Relaxed crystal structures

Cu7Ge3 (C2/m), relaxed in r2SCAN:
{"group": "C2/m", "cell": {"a": 13.433, "b": 3.686, "c": 5.265, "beta": 101.75}, "sites": [["Cu", "2a", 0, 0, 0], ["Cu", "4i", 0.2014, 0, 0.6089], ["Cu", "4i", 0.3992, 0, 0.1937], ["Cu", "4i", 0.4042, 0, 0.6947], ["Ge", "2c", 0, 0, 0.5], ["Ge", "4i", 0.1935, 0, 0.1203]]}

CaCu6Ge2 (R-3m), relaxed in r2SCAN:
{"group": "R-3m", "cell": {"a": 4.04, "c": 29.753}, "sites": [["Ca", "3a", 0, 0, 0], ["Ge", "6c", 0, 0, 0.2627], ["Cu", "6c", 0, 0, 0.098], ["Cu", "6c", 0, 0, 0.1806], ["Cu", "6c", 0, 0, 0.4568]]}

CaCu6Ge2 (C2/m), relaxed in r2SCAN:
{"group": "C2/m", "cell": {"a": 7.617, "b": 3.734, "c": 10.546, "beta": 110.83}, "sites": [["Ca", "2a", 0, 0, 0], ["Ge", "4i", 0.7863, 0, 0.2109], ["Cu", "4i", 0.1362, 0, 0.2973], ["Cu", "4i", 0.8286, 0, 0.459], ["Cu", "4i", 0.4798, 0, 0.3714]]}

Cu6Zn2Ge (P-1), relaxed in PBEsol:
{"group": "P-1", "cell": {"a": 4.447, "b": 4.469, "c": 6.849, "alpha": 72.3, "beta": 70.74, "gamma": 59.9}, "sites": [["Cu", "2i", 0.1008, 0.7849, 0.6655], ["Cu", "2i", 0.3318, 0.3331, 0.9996], ["Cu", "2i", 0.4395, 0.1133, 0.6658], ["Zn", "2i", 0.2382, 0.5429, 0.3403], ["Ge", "1a", 0, 0, 0]]}
